Relaxed structures: R-3m Sb2Te3(0001) on P-3m1 SrZn2P2(0001)

7 cells of Sb2Te3(0001) on 7 of SrZn2P2(0001), with [5-1-40] along [5-4-10]; the film is strained by −5.0% and −5.0% in the plane and +5.2% along its normal. The learned potential PET-MAD placed the film on the substrate, for up to three pairs of terminations. DFT then relaxed up to 6 Å on each side of the interface, with the rest of the substrate held and the rest of the film rigid, and the same atoms of each slab alone.

The interface (56 P, 42 Sb, 28 Sr, 63 Te and 56 Zn atoms), relaxed in r2SCAN+rVV10:
245
Lattice="-2.034 10.5691 0 -8.1361 -7.0461 0 0 0 71.68" pbc="T T F"
Zn -8.138 -2.347 6.554
Zn -4.07 -2.347 6.554
Zn -6.104 1.176 6.554
Zn -2.036 1.176 6.554
Zn -8.138 4.699 6.554
Zn -4.07 4.699 6.554
Zn -2.036 8.222 6.554
P -8.139 -4.697 6.901
P -6.105 -1.174 6.901
P -2.037 -1.174 6.901
P -8.139 2.349 6.901
P -4.071 2.349 6.901
P -6.105 5.872 6.901
P -2.037 5.872 6.901
Sr -6.104 -3.522 8.967
Sr -8.138 0.001 8.967
Sr -4.07 0.001 8.967
Sr -0.002 0.001 8.967
Sr -6.104 3.524 8.967
Sr -2.036 3.524 8.967
Sr -4.07 7.047 8.967
P -8.137 -2.349 10.903
P -4.069 -2.349 10.903
P -6.103 1.174 10.903
P -2.035 1.174 10.903
P -8.137 4.697 10.903
P -4.069 4.697 10.903
P -2.035 8.22 10.903
Zn -8.136 -4.697 11.566
Zn -6.102 -1.174 11.566
Zn -2.034 -1.174 11.566
Zn -8.136 2.349 11.566
Zn -4.068 2.349 11.566
Zn -6.102 5.872 11.566
Zn -2.034 5.872 11.566
Zn -8.136 -2.349 13.409
Zn -4.068 -2.349 13.409
Zn -6.102 1.174 13.409
Zn -2.034 1.174 13.409
Zn -8.136 4.697 13.409
Zn -4.068 4.697 13.409
Zn -2.034 8.22 13.409
P -8.136 -4.697 14.076
P -6.102 -1.174 14.076
P -2.034 -1.174 14.076
P -8.136 2.349 14.076
P -4.068 2.349 14.076
P -6.102 5.872 14.076
P -2.034 5.872 14.076
Sr -6.102 -3.523 16.027
Sr -8.136 0 16.027
Sr -4.068 0 16.027
Sr 0 0 16.027
Sr -6.102 3.523 16.027
Sr -2.034 3.523 16.027
Sr -4.068 7.046 16.027
P -8.136 -2.349 17.978
P -4.068 -2.349 17.978
P -6.102 1.174 17.978
P -2.034 1.174 17.978
P -8.136 4.697 17.978
P -4.068 4.697 17.978
P -2.034 8.22 17.978
Zn -8.136 -4.697 18.645
Zn -6.102 -1.174 18.645
Zn -2.034 -1.174 18.645
Zn -8.136 2.349 18.645
Zn -4.068 2.349 18.645
Zn -6.102 5.872 18.645
Zn -2.034 5.872 18.645
Zn -8.136 -2.349 20.488
Zn -4.068 -2.349 20.488
Zn -6.102 1.174 20.488
Zn -2.034 1.174 20.488
Zn -8.136 4.697 20.488
Zn -4.068 4.697 20.488
Zn -2.034 8.22 20.488
P -8.136 -4.697 21.155
P -6.102 -1.174 21.155
P -2.034 -1.174 21.155
P -8.136 2.349 21.155
P -4.068 2.349 21.155
P -6.102 5.872 21.155
P -2.034 5.872 21.155
Sr -6.102 -3.523 23.106
Sr -8.136 0 23.106
Sr -4.068 0 23.106
Sr 0 0 23.106
Sr -6.102 3.523 23.106
Sr -2.034 3.523 23.106
Sr -4.068 7.046 23.106
P -8.136 -2.349 25.058
P -4.068 -2.349 25.058
P -6.102 1.174 25.058
P -2.034 1.174 25.058
P -8.136 4.697 25.058
P -4.068 4.697 25.058
P -2.034 8.22 25.058
Zn -8.136 -4.697 25.724
Zn -6.102 -1.174 25.724
Zn -2.034 -1.174 25.724
Zn -8.136 2.349 25.724
Zn -4.068 2.349 25.724
Zn -6.102 5.872 25.724
Zn -2.034 5.872 25.724
Zn -8.136 -2.349 27.567
Zn -4.068 -2.349 27.567
Zn -6.102 1.174 27.567
Zn -2.034 1.174 27.567
Zn -8.136 4.697 27.567
Zn -4.068 4.697 27.567
Zn -2.034 8.22 27.567
P -8.136 -4.701 28.231
P -6.102 -1.175 28.231
P -2.031 -1.173 28.231
P -8.139 2.35 28.231
P -4.069 2.349 28.233
P -6.1 5.872 28.233
P -2.034 5.87 28.233
Sr -6.108 -3.527 30.173
Sr -8.138 0.005 30.177
Sr -4.065 -0.006 30.174
Sr -0.001 -0.001 30.212
Sr -6.117 3.52 30.18
Sr -2.023 3.513 30.181
Sr -4.062 7.059 30.183
P -8.127 -2.363 32.215
P -4.064 -2.341 32.212
P -6.119 1.175 32.209
P -2.05 1.161 32.206
P -8.14 4.713 32.214
P -4.064 4.697 32.189
P -2.022 8.215 32.212
Zn -6.1 -1.177 32.62
Zn -4.073 2.336 32.604
Zn -6.109 5.878 32.609
Zn -2.018 5.874 32.624
Zn -8.145 -4.7 32.708
Zn -2.031 -1.182 32.706
Zn -8.137 2.354 32.705
Te -5.347 -3.36 35.563
Te -8.591 -0.851 35.568
Te -4.765 0.682 35.569
Te -0.949 2.222 35.554
Te -7.952 3.136 35.572
Te -3.657 8.737 35.568
Te -4.205 4.694 35.678
Sb -7.657 -3.021 37.337
Sb -3.902 -1.488 37.34
Sb -0.119 0.009 37.333
Sb -7.104 0.997 37.347
Sb -3.34 2.516 37.442
Sb -6.503 5.066 37.442
Sb -2.716 6.527 37.444
Te -9.412 1.36 39.446
Te -5.635 2.834 39.41
Te -1.864 4.374 39.434
Te -5.078 6.873 39.446
Te -6.829 -5.202 39.463
Te -6.224 -1.178 39.536
Te -2.435 0.317 39.454
Sb -5.351 -3.36 41.528
Sb -8.547 -0.844 41.528
Sb -4.769 0.666 41.528
Sb -0.992 2.176 41.528
Sb -7.966 3.183 41.528
Sb -4.188 4.692 41.528
Sb -3.607 8.719 41.528
Te -7.68 -3.027 43.317
Te -3.903 -1.517 43.317
Te -0.125 -0.007 43.317
Te -7.099 1 43.317
Te -3.321 2.51 43.317
Te -6.518 5.026 43.317
Te -2.74 6.536 43.317
Te -6.808 -5.207 46.502
Te -6.227 -1.181 46.502
Te -2.45 0.329 46.502
Te -9.423 1.336 46.502
Te -5.646 2.846 46.502
Te -1.868 4.355 46.502
Te -5.065 6.872 46.502
Sb -5.352 -3.359 48.289
Sb -8.548 -0.842 48.289
Sb -4.771 0.667 48.289
Sb -0.993 2.177 48.289
Sb -7.967 3.184 48.289
Sb -4.19 4.694 48.289
Sb -3.608 8.72 48.289
Te -7.679 -3.029 50.371
Te -3.901 -1.519 50.371
Te -0.124 -0.009 50.371
Te -7.098 0.998 50.371
Te -3.32 2.507 50.371
Te -6.517 5.024 50.371
Te -2.739 6.534 50.371
Sb -6.803 -5.206 52.449
Sb -6.222 -1.179 52.449
Sb -2.445 0.331 52.449
Sb -9.419 1.337 52.449
Sb -5.641 2.847 52.449
Sb -1.864 4.357 52.449
Sb -5.06 6.873 52.449
Te -5.356 -3.362 54.238
Te -8.552 -0.846 54.238
Te -4.774 0.664 54.238
Te -0.997 2.174 54.238
Te -7.971 3.181 54.238
Te -4.193 4.691 54.238
Te -3.612 8.717 54.238
Te -7.68 -3.026 57.423
Te -3.902 -1.516 57.423
Te -0.125 -0.006 57.423
Te -7.099 1 57.423
Te -3.321 2.51 57.423
Te -6.518 5.026 57.423
Te -2.74 6.536 57.423
Sb -6.805 -5.204 59.21
Sb -6.224 -1.178 59.21
Sb -2.446 0.332 59.21
Sb -9.42 1.338 59.21
Sb -5.642 2.848 59.21
Sb -1.865 4.358 59.21
Sb -5.061 6.875 59.21
Te -5.355 -3.363 61.284
Te -8.551 -0.847 61.284
Te -4.774 0.663 61.284
Te -0.996 2.173 61.284
Te -7.97 3.18 61.284
Te -4.193 4.69 61.284
Te -3.612 8.716 61.284
Sb -7.674 -3.023 63.363
Sb -3.897 -1.513 63.363
Sb -0.119 -0.003 63.363
Sb -7.093 1.003 63.363
Sb -3.316 2.513 63.363
Sb -6.512 5.03 63.363
Sb -2.735 6.54 63.363
Te -6.805 -5.208 65.148
Te -6.224 -1.182 65.148
Te -2.447 0.328 65.148
Te -9.42 1.334 65.148
Te -5.643 2.844 65.148
Te -1.865 4.354 65.148
Te -5.062 6.871 65.148

The strained slab of R-3m Sb2Te3(0001) alone (42 Sb and 63 Te atoms), relaxed in r2SCAN+rVV10:
105
Lattice="-2.034 10.5691 0 -8.1361 -7.0461 0 0 0 43.2" pbc="T T F"
Te -5.357 -3.355 6.822
Te -8.553 -0.838 6.822
Te -4.776 0.672 6.822
Te -0.998 2.182 6.822
Te -7.972 3.188 6.822
Te -4.195 4.698 6.822
Te -3.613 8.724 6.822
Sb -7.678 -3.02 8.609
Sb -3.9 -1.51 8.609
Sb -0.123 0 8.609
Sb -7.096 1.006 8.609
Sb -3.319 2.516 8.609
Sb -6.515 5.033 8.609
Sb -2.738 6.543 8.609
Te -6.813 -5.199 10.687
Te -6.232 -1.173 10.687
Te -2.455 0.337 10.687
Te -9.429 1.344 10.687
Te -5.651 2.854 10.687
Te -1.874 4.363 10.687
Te -5.07 6.88 10.687
Sb -5.356 -3.353 12.758
Sb -8.552 -0.837 12.758
Sb -4.774 0.673 12.758
Sb -0.997 2.183 12.758
Sb -7.971 3.189 12.758
Sb -4.193 4.699 12.758
Sb -3.612 8.726 12.758
Te -7.685 -3.02 14.547
Te -3.908 -1.51 14.547
Te -0.13 0 14.547
Te -7.104 1.007 14.547
Te -3.326 2.516 14.547
Te -6.523 5.033 14.547
Te -2.745 6.543 14.547
Te -6.813 -5.2 17.733
Te -6.232 -1.174 17.733
Te -2.454 0.336 17.733
Te -9.428 1.343 17.733
Te -5.651 2.852 17.733
Te -1.873 4.362 17.733
Te -5.07 6.879 17.733
Sb -5.357 -3.352 19.519
Sb -8.553 -0.836 19.519
Sb -4.776 0.674 19.519
Sb -0.998 2.184 19.519
Sb -7.972 3.191 19.519
Sb -4.194 4.701 19.519
Sb -3.613 8.727 19.519
Te -7.684 -3.022 21.601
Te -3.906 -1.512 21.601
Te -0.129 -0.002 21.601
Te -7.103 1.005 21.601
Te -3.325 2.514 21.601
Te -6.522 5.031 21.601
Te -2.744 6.541 21.601
Sb -6.808 -5.199 23.679
Sb -6.227 -1.172 23.679
Sb -2.45 0.338 23.679
Sb -9.424 1.344 23.679
Sb -5.646 2.854 23.679
Sb -1.869 4.364 23.679
Sb -5.065 6.88 23.679
Te -5.36 -3.355 25.468
Te -8.557 -0.839 25.468
Te -4.779 0.671 25.468
Te -1.002 2.181 25.468
Te -7.976 3.188 25.468
Te -4.198 4.697 25.468
Te -3.617 8.724 25.468
Te -7.685 -3.019 28.654
Te -3.907 -1.509 28.654
Te -0.13 0 28.654
Te -7.104 1.007 28.654
Te -3.326 2.517 28.654
Te -6.522 5.033 28.654
Te -2.745 6.543 28.654
Sb -6.81 -5.197 30.441
Sb -6.229 -1.171 30.441
Sb -2.451 0.339 30.441
Sb -9.425 1.345 30.441
Sb -5.647 2.855 30.441
Sb -1.87 4.365 30.441
Sb -5.066 6.882 30.441
Te -5.36 -3.356 32.514
Te -8.556 -0.84 32.514
Te -4.779 0.67 32.514
Te -1.001 2.18 32.514
Te -7.975 3.187 32.514
Te -4.198 4.697 32.514
Te -3.616 8.723 32.514
Sb -7.679 -3.016 34.593
Sb -3.902 -1.506 34.593
Sb -0.124 0.004 34.593
Sb -7.098 1.01 34.593
Sb -3.321 2.52 34.593
Sb -6.517 5.037 34.593
Sb -2.74 6.547 34.593
Te -6.81 -5.202 36.378
Te -6.229 -1.175 36.378
Te -2.451 0.335 36.378
Te -9.425 1.341 36.378
Te -5.648 2.851 36.378
Te -1.87 4.361 36.378
Te -5.067 6.878 36.378
